Relaxed crystal structures

Al4SnO7 (Pmn21), relaxed in r2SCAN+rVV10:
{"group": "Pmn2_1", "cell": {"a": 12.569, "b": 5.156, "c": 4.917}, "sites": [["Al", "4b", 0.1202, 0.1703, 0], ["Al", "4b", 0.2443, 0.6755, 0.0134], ["Sn", "2a", 0, 0.6682, 0.351], ["O", "2a", 0, 0.3143, 0.1034], ["O", "4b", 0.1232, 0.8378, 0.0881], ["O", "4b", 0.1461, 0.1915, 0.6598], ["O", "4b", 0.2217, 0.3632, 0.1635]]}

Al4SnO7 (C2/c), relaxed in r2SCAN+rVV10:
{"group": "C2/c", "cell": {"a": 12.899, "b": 9.047, "c": 5.512, "beta": 105.19}, "sites": [["Sn", "4e", 0, 0.7991, 0.25], ["Al", "8f", 0.1655, 0.0849, 0.3038], ["Al", "8f", 0.1232, 0.4377, 0.26], ["O", "4e", 0, 0.5194, 0.25], ["O", "8f", 0.118, 0.0482, 0.5679], ["O", "8f", 0.125, 0.2553, 0.1677], ["O", "8f", 0.1927, 0.4481, 0.5887]]}

InGaAl2O6 (C2/c), relaxed in r2SCAN+rVV10:
{"group": "C2/c", "cell": {"a": 8.767, "b": 10.093, "c": 5.731, "beta": 115.25}, "sites": [["In", "4e", 0, 0.1041, 0.25], ["Ga", "4e", 0, 0.8016, 0.25], ["Al", "8f", 0.1336, 0.4233, 0.1813], ["O", "8f", 0.111, 0.2513, 0.085], ["O", "8f", 0.1161, 0.4417, 0.4747], ["O", "8f", 0.1304, 0.0728, 0.6705]]}

InGaAl2O6 (Cm), relaxed in r2SCAN+rVV10:
{"group": "Cm", "cell": {"a": 12.265, "b": 3.053, "c": 5.88, "beta": 103.4}, "sites": [["Ga", "2a", 0.0905, 0, 0.7946], ["Al", "2a", 0.9005, 0, 0.1981], ["In", "2a", 0.3326, 0, 0.669], ["Al", "2a", 0.6399, 0, 0.2993], ["O", "2a", 0.1431, 0, 0.1113], ["O", "2a", 0.8207, 0, 0.9085], ["O", "2a", 0.4795, 0, 0.2455], ["O", "2a", 0.5063, 0, 0.7415], ["O", "2a", 0.8084, 0, 0.3954], ["O", "2a", 0.1526, 0, 0.5332]]}

AlSiO3 (P-31m), relaxed in r2SCAN+rVV10:
{"group": "P-31m", "cell": {"a": 4.705, "c": 5.573}, "sites": [["Al", "2c", "1/3", "2/3", 0], ["Si", "2e", 0, 0, 0.2924], ["O", "6k", 0.3304, 0, 0.1875]]}

CaAl2Sb2O7 (R32), relaxed in r2SCAN+rVV10:
{"group": "R32", "cell": {"a": 5.251, "c": 22.526}, "sites": [["Ca", "3a", 0, 0, 0], ["Al", "6c", 0, 0, 0.4234], ["Sb", "6c", 0, 0, 0.2214], ["O", "3b", 0, 0, 0.5], ["O", "18f", -0.0015, 0.6318, 0.0652]]}

InGaAl2O6 (C2/m), relaxed in r2SCAN+rVV10:
{"group": "C2/m", "cell": {"a": 12.098, "b": 3.046, "c": 11.846, "beta": 104.22}, "sites": [["Ga", "4i", 0.1197, 0, 0.4012], ["Al", "4i", 0.0844, 0, 0.9023], ["In", "4i", 0.3528, 0, 0.3314], ["Al", "4i", 0.3471, 0, 0.8501], ["O", "4i", 0.1488, 0, 0.0515], ["O", "4i", 0.1861, 0, 0.5593], ["O", "4i", 0.4928, 0, 0.1288], ["O", "4i", 0.4704, 0, 0.6155], ["O", "4i", 0.8224, 0, 0.1943], ["O", "4i", 0.833, 0, 0.7371]]}
